Relaxed structures from a DFT study of the fcc Rh(111) / about 10 Å of melt-quenched TaN / fcc Rh(111) junction

They can include metastable forms and reference structures, such as a clean host or a free molecule. Learned potentials proposed many of the starting structures, and made any amorphous part.

One of the parted halves (Rh48), relaxed in r2SCAN with the first 24 atoms held:
48
Lattice="9.31 0 0 -4.655 8.0626 0 0 0 43" pbc="T T F"
Rh -0.147 0.793 34.079
Rh 4.508 0.793 34.079
Rh 2.181 2.137 34.079
Rh 6.836 2.137 34.079
Rh -0.147 3.48 34.079
Rh 4.508 3.48 34.079
Rh -2.474 4.824 34.079
Rh 2.181 4.824 34.079
Rh -0.147 6.168 34.079
Rh 4.508 6.168 34.079
Rh -2.474 7.512 34.079
Rh 2.181 7.512 34.079
Rh 2.957 0.793 36.273
Rh 7.612 0.793 36.273
Rh 0.629 2.137 36.273
Rh 5.284 2.137 36.273
Rh -1.698 3.48 36.273
Rh 2.957 3.48 36.273
Rh 0.629 4.824 36.273
Rh 5.284 4.824 36.273
Rh -1.698 6.168 36.273
Rh 2.957 6.168 36.273
Rh -4.026 7.512 36.273
Rh 0.629 7.512 36.273
Rh 2.956 0.793 29.767
Rh 7.612 0.794 29.769
Rh 0.63 2.137 29.768
Rh 5.287 2.137 29.767
Rh -1.696 3.481 29.769
Rh 2.958 3.479 29.767
Rh 0.629 4.824 29.768
Rh 5.284 4.825 29.768
Rh -1.697 6.167 29.769
Rh 2.958 6.169 29.767
Rh -4.025 7.511 29.769
Rh 0.631 7.511 29.768
Rh 1.404 0.792 31.931
Rh 6.06 0.794 31.931
Rh -0.922 2.137 31.93
Rh 3.733 2.136 31.929
Rh 1.405 3.481 31.93
Rh 6.06 3.481 31.93
Rh -0.923 4.825 31.93
Rh 3.732 4.824 31.93
Rh -3.25 6.168 31.93
Rh 1.405 6.168 31.929
Rh -0.923 7.511 31.929
Rh 3.732 7.513 31.93

One of the parted halves (Rh48, net moment 0.6 μB), relaxed in r2SCAN with the first 24 atoms held:
48
Lattice="9.31 0 0 -4.655 8.0626 0 0 0 43" pbc="T T F"
Rh -0.147 0.793 34.079
Rh 4.508 0.793 34.079
Rh 2.181 2.137 34.079
Rh 6.836 2.137 34.079
Rh -0.147 3.48 34.079
Rh 4.508 3.48 34.079
Rh -2.474 4.824 34.079
Rh 2.181 4.824 34.079
Rh -0.147 6.168 34.079
Rh 4.508 6.168 34.079
Rh -2.474 7.512 34.079
Rh 2.181 7.512 34.079
Rh 2.957 0.793 36.273
Rh 7.612 0.793 36.273
Rh 0.629 2.137 36.273
Rh 5.284 2.137 36.273
Rh -1.698 3.48 36.273
Rh 2.957 3.48 36.273
Rh 0.629 4.824 36.273
Rh 5.284 4.824 36.273
Rh -1.698 6.168 36.273
Rh 2.957 6.168 36.273
Rh -4.026 7.512 36.273
Rh 0.629 7.512 36.273
Rh 2.956 0.793 29.753
Rh 7.611 0.793 29.753
Rh 0.629 2.137 29.753
Rh 5.284 2.137 29.753
Rh -1.698 3.481 29.753
Rh 2.957 3.48 29.753
Rh 0.628 4.824 29.753
Rh 5.283 4.824 29.753
Rh -1.699 6.168 29.753
Rh 2.956 6.168 29.753
Rh -4.027 7.512 29.753
Rh 0.629 7.512 29.753
Rh 1.405 0.793 31.918
Rh 6.06 0.793 31.918
Rh -0.922 2.137 31.918
Rh 3.733 2.136 31.917
Rh 1.406 3.48 31.918
Rh 6.061 3.481 31.918
Rh -0.922 4.824 31.918
Rh 3.733 4.824 31.918
Rh -3.25 6.168 31.917
Rh 1.406 6.168 31.917
Rh -0.922 7.512 31.917
Rh 3.733 7.512 31.918

One of the parted halves (N25Rh60Ta23), relaxed in r2SCAN with the first 24 atoms held:
108
Lattice="9.31 0 0 -4.655 8.0626 0 0 0 43" pbc="T T F"
Rh 3.103 0 6.5
Rh 7.758 0 6.5
Rh 0.776 1.344 6.5
Rh 5.431 1.344 6.5
Rh -1.552 2.688 6.5
Rh 3.103 2.688 6.5
Rh 0.776 4.031 6.5
Rh 5.431 4.031 6.5
Rh -1.552 5.375 6.5
Rh 3.103 5.375 6.5
Rh -3.879 6.719 6.5
Rh 0.776 6.719 6.5
Rh 1.552 0 8.694
Rh 6.207 0 8.694
Rh -0.776 1.344 8.694
Rh 3.879 1.344 8.694
Rh 1.552 2.688 8.694
Rh 6.207 2.688 8.694
Rh -0.776 4.031 8.694
Rh 3.879 4.031 8.694
Rh -3.103 5.375 8.694
Rh 1.552 5.375 8.694
Rh -0.776 6.719 8.694
Rh 3.879 6.719 8.694
Rh 9.303 0.01 10.847
Rh -2.324 6.721 10.836
Rh 4.668 0 10.85
Rh 6.984 1.346 10.876
Rh 2.332 1.356 10.851
Rh -0.005 2.688 10.867
Rh 4.665 2.685 10.877
Rh 2.335 4.028 10.862
Rh 6.975 4.022 10.858
Rh 0.003 5.371 10.857
Rh 4.651 5.372 10.862
Rh 2.337 6.721 10.871
Rh 3.133 0.016 13.005
Rh 0.764 1.36 13.032
Rh 0.784 4.031 13.044
Rh -1.558 5.364 13.015
Rh 0.784 6.723 13.049
Rh 5.419 6.735 12.983
Rh 7.741 0.014 13.099
Rh 5.441 1.344 13.094
Rh -1.552 2.696 13.099
Rh 3.13 2.691 13.088
Rh 5.396 4.025 13.099
Rh 3.104 5.357 13.072
Rh 1.56 0.019 15.129
Rh -3.115 5.403 15.168
Rh 1.55 5.379 15.249
Rh -0.796 6.709 15.197
Rh 3.884 1.304 15.339
Rh 1.574 2.675 15.26
Rh 3.891 6.752 15.253
Rh 8.524 1.317 15.396
Rh 6.247 2.662 15.383
Rh -0.797 4.053 15.361
Rh 1.563 8.018 15.506
Rh 3.867 4.039 15.645
Ta 0.609 3.655 17.425
Ta 6.611 4.39 17.396
Ta -4.105 7.926 17.378
Ta 2.887 5.984 17.526
Ta 6.759 1.401 17.644
N 3.014 3.967 17.626
Ta -0.459 6.989 17.575
Ta 3.049 1.802 17.75
N 5.084 5.882 18.15
N 1.062 1.807 18.164
N -2.179 7.856 18.194
N -1.156 2.905 18.338
N 4.992 0.632 18.384
N 0.969 5.64 18.361
N 3.393 8.032 18.623
N -1.538 5.457 18.741
N 5.763 3.106 18.784
Ta 4.285 4.391 19.525
N 3.385 2.522 19.664
Ta -3.002 6.568 19.711
Ta -0.107 1.523 19.87
Ta -1.999 3.745 20.124
Ta 0.285 5.539 20.234
Ta 5.08 1.498 20.255
Ta 2.796 7.324 20.617
N 7.142 1.543 20.748
N 1.485 0.398 20.799
N 0.217 3.483 20.829
N 4.559 6.061 20.817
N 0.457 7.544 21.035
N -1.718 5.747 21.156
N 1.972 5.501 21.303
Ta 2.357 2.318 21.35
Ta -1.543 7.91 22.091
Ta 0.191 0.223 22.503
Ta 3.686 5.122 22.452
Ta 6.813 2.494 22.58
Ta 0.299 3.388 22.874
Ta 1.035 6.892 22.931
N 3.083 7.15 22.851
Ta -2.146 5.26 22.998
N 2.485 3.518 23.111
N 5.4 4.021 23.245
N -3.032 7.096 23.283
N -0.716 1.817 23.422
Ta 4.179 2.283 23.358
N -0.156 5.317 23.465
N 4.542 0.34 23.57

One of the parted halves (N6Rh60Ta8), relaxed in r2SCAN with the first 24 atoms held:
74
Lattice="9.31 0 0 -4.655 8.0626 0 0 0 43" pbc="T T F"
Rh 1.532 0.264 34.341
Rh 6.187 0.264 34.341
Rh -0.796 1.608 34.341
Rh 3.859 1.608 34.341
Rh 1.532 2.952 34.341
Rh 6.187 2.952 34.341
Rh -0.796 4.295 34.341
Rh 3.859 4.295 34.341
Rh -3.123 5.639 34.341
Rh 1.532 5.639 34.341
Rh -0.796 6.983 34.341
Rh 3.859 6.983 34.341
Rh 3.084 0.264 36.535
Rh 7.739 0.264 36.535
Rh 0.756 1.608 36.535
Rh 5.411 1.608 36.535
Rh -1.571 2.952 36.535
Rh 3.084 2.952 36.535
Rh 0.756 4.295 36.535
Rh 5.411 4.295 36.535
Rh -1.571 5.639 36.535
Rh 3.084 5.639 36.535
Rh -3.899 6.983 36.535
Rh 0.756 6.983 36.535
N 1.015 7.063 24.8
N 4.261 5.538 24.928
N 6.275 1.811 25.031
N 3.389 2.632 25.033
N 0.584 3.744 25.022
N -2.227 4.826 25.02
Ta 4.5 0.773 25.51
Ta 5.23 3.658 25.502
Ta -0.276 5.675 25.485
Ta -3.376 6.468 25.529
Ta 1.528 1.926 25.593
Ta -1.315 2.963 25.563
Ta 2.565 4.591 25.551
Ta 2.587 8.049 25.555
Rh 1.551 0.25 27.575
Rh -0.767 1.609 27.586
Rh 1.516 5.608 27.648
Rh -0.795 6.984 27.558
Rh 3.856 6.999 27.593
Rh 6.158 0.262 27.752
Rh 3.881 1.597 27.769
Rh 1.58 2.967 27.806
Rh 6.213 2.984 27.786
Rh -0.78 4.309 27.819
Rh 3.863 4.266 27.786
Rh -3.163 5.625 27.783
Rh 3.069 0.264 29.947
Rh 7.747 0.257 29.96
Rh 0.75 1.595 29.971
Rh 5.413 1.607 29.996
Rh -1.554 2.927 29.984
Rh 3.083 2.949 30.023
Rh 0.752 4.303 29.998
Rh 5.415 4.284 30.03
Rh -1.583 5.654 29.985
Rh 3.088 5.659 29.958
Rh -3.905 6.989 29.974
Rh 0.742 6.977 29.961
Rh -0.019 0.261 32.168
Rh 4.631 0.261 32.174
Rh 2.306 1.607 32.181
Rh 6.966 1.598 32.164
Rh 4.632 2.949 32.199
Rh -0.011 2.951 32.177
Rh -2.337 4.291 32.187
Rh 2.307 4.307 32.183
Rh -0.019 5.647 32.182
Rh 4.635 5.64 32.174
Rh -2.347 6.988 32.166
Rh 2.302 6.984 32.167
